Relaxed structures: P63/mmc Ti(0001) on Cmc21 Al4CO4(110)

6 cells of Ti(0001) on 1 of Al4CO4(110), with [1-100] along [1-10]; the film is strained by +3.2% and +1.0% in the plane and −1.4% along its normal. The learned potential PET-MAD placed the film on the substrate, for up to three pairs of terminations. DFT then relaxed up to 6 Å on each side of the interface, with the rest of the substrate held and the rest of the film rigid, and the same atoms of each slab alone.

The interface (Al32C8O32Ti30), relaxed in r2SCAN+rVV10:
102
Lattice="5.126 0 0 0 9.0732 0 0 0 43.2" pbc="T T F"
O 0.474 2.805 6.833
Al 4.39 1.924 7.657
Al 1.533 3.632 7.857
O 4.766 0.342 8.121
C 3.118 2.967 8.645
O 0.58 4.894 8.688
O 3.067 6.008 8.788
Al 1.474 6.336 9.235
Al 3.996 4.625 9.262
Al 4.904 9.049 9.797
Al 2.468 1.869 10.086
O 3.256 0.305 10.471
O 0.736 1.397 10.493
C 0.732 7.489 10.501
O 4.222 4.814 11.055
Al 2.175 8.342 11.471
Al 4.776 6.43 11.644
O 2.462 2.725 11.661
Al 0.98 1.893 12.244
O 3.298 7.243 12.237
Al 3.605 3.798 12.428
O 1.604 0.299 12.854
C 5.036 2.943 13.405
O 5.043 5.942 13.41
O 2.533 4.835 13.48
Al 3.314 6.432 13.826
Al 0.853 4.527 14.041
Al 1.713 9.064 14.621
Al 4.379 1.895 14.837
O 0.034 0.299 15.183
O 2.65 1.405 15.253
C 2.657 7.48 15.258
O 0.963 4.835 15.809
Al 4.091 8.337 16.225
O 4.395 2.708 16.43
Al 1.576 6.432 16.404
Al 2.912 1.895 17.011
O 0.093 7.245 16.985
Al 0.397 3.8 17.191
O 3.525 0.299 17.606
C 1.831 2.943 18.158
O 4.454 4.835 18.233
O 1.838 5.942 18.162
Al 0.11 6.432 18.578
Al 2.775 4.527 18.794
Al 3.635 9.064 19.374
Al 1.174 1.895 19.589
O 1.955 0.299 19.935
O 4.572 1.405 20.006
C 4.578 7.48 20.01
O 2.947 4.758 20.584
Al 0.9 8.329 20.95
Al 3.553 6.373 21.14
O 1.165 2.733 21.18
O 2.023 7.16 21.604
Al 4.797 1.937 21.773
Al 2.322 3.755 21.995
O 0.344 0.351 22.279
O 3.748 5.909 22.943
O 1.212 4.79 22.996
C 3.724 2.917 23.059
Al 1.998 6.382 23.189
Al 4.685 4.501 23.672
Al 0.371 0.081 24.012
C 1.299 7.545 24.444
O 3.799 0.285 24.499
Al 3.06 1.95 24.633
O 1.293 1.41 24.859
O 4.936 4.857 25.477
Al 2.699 8.316 25.452
Al 0.409 6.517 25.712
O 4.159 7.559 26.414
Ti 1.239 1.62 26.822
Ti 0.928 4.466 27.331
Ti 3.41 3.19 27.468
Ti 3.183 6.267 27.62
Ti 3.555 0.268 27.685
Ti 0.907 7.867 27.863
Ti 0.035 3.089 29.582
Ti 2.546 1.726 29.698
Ti 2.572 4.651 29.719
Ti 0.092 6.006 29.658
Ti 0.073 0.285 29.815
Ti 2.813 7.76 29.847
Ti 3.429 0.156 31.992
Ti 0.866 1.668 31.992
Ti 3.429 3.18 31.992
Ti 0.866 4.692 31.992
Ti 3.429 6.205 31.992
Ti 0.866 7.717 31.992
Ti 0.064 0.152 34.317
Ti 2.627 1.664 34.317
Ti 0.064 3.176 34.317
Ti 2.627 4.689 34.317
Ti 0.064 6.201 34.317
Ti 2.627 7.713 34.317
Ti 3.451 0.152 36.458
Ti 0.888 1.664 36.458
Ti 3.451 3.176 36.458
Ti 0.888 4.688 36.458
Ti 3.451 6.2 36.458
Ti 0.888 7.713 36.458

The strained slab of P63/mmc Ti(0001) alone (Ti30), relaxed in r2SCAN+rVV10:
30
Lattice="5.126 0 0 0 9.0732 0 0 0 22.4" pbc="T T F"
Ti 3.465 0.278 6.77
Ti 0.904 1.789 6.764
Ti 3.466 3.3 6.768
Ti 0.903 4.813 6.77
Ti 3.468 6.326 6.765
Ti 0.904 7.837 6.769
Ti 0.103 0.277 8.89
Ti 2.663 1.788 8.89
Ti 0.102 3.297 8.889
Ti 2.667 4.813 8.89
Ti 0.101 6.325 8.89
Ti 2.666 7.835 8.89
Ti 3.472 0.276 11.205
Ti 0.909 1.788 11.205
Ti 3.472 3.301 11.205
Ti 0.909 4.813 11.205
Ti 3.472 6.325 11.205
Ti 0.909 7.837 11.205
Ti 0.107 0.272 13.53
Ti 2.67 1.785 13.53
Ti 0.107 3.297 13.53
Ti 2.67 4.809 13.53
Ti 0.107 6.321 13.53
Ti 2.67 7.833 13.53
Ti 3.495 0.272 15.671
Ti 0.931 1.784 15.671
Ti 3.495 3.296 15.671
Ti 0.931 4.809 15.671
Ti 3.495 6.321 15.671
Ti 0.931 7.833 15.671
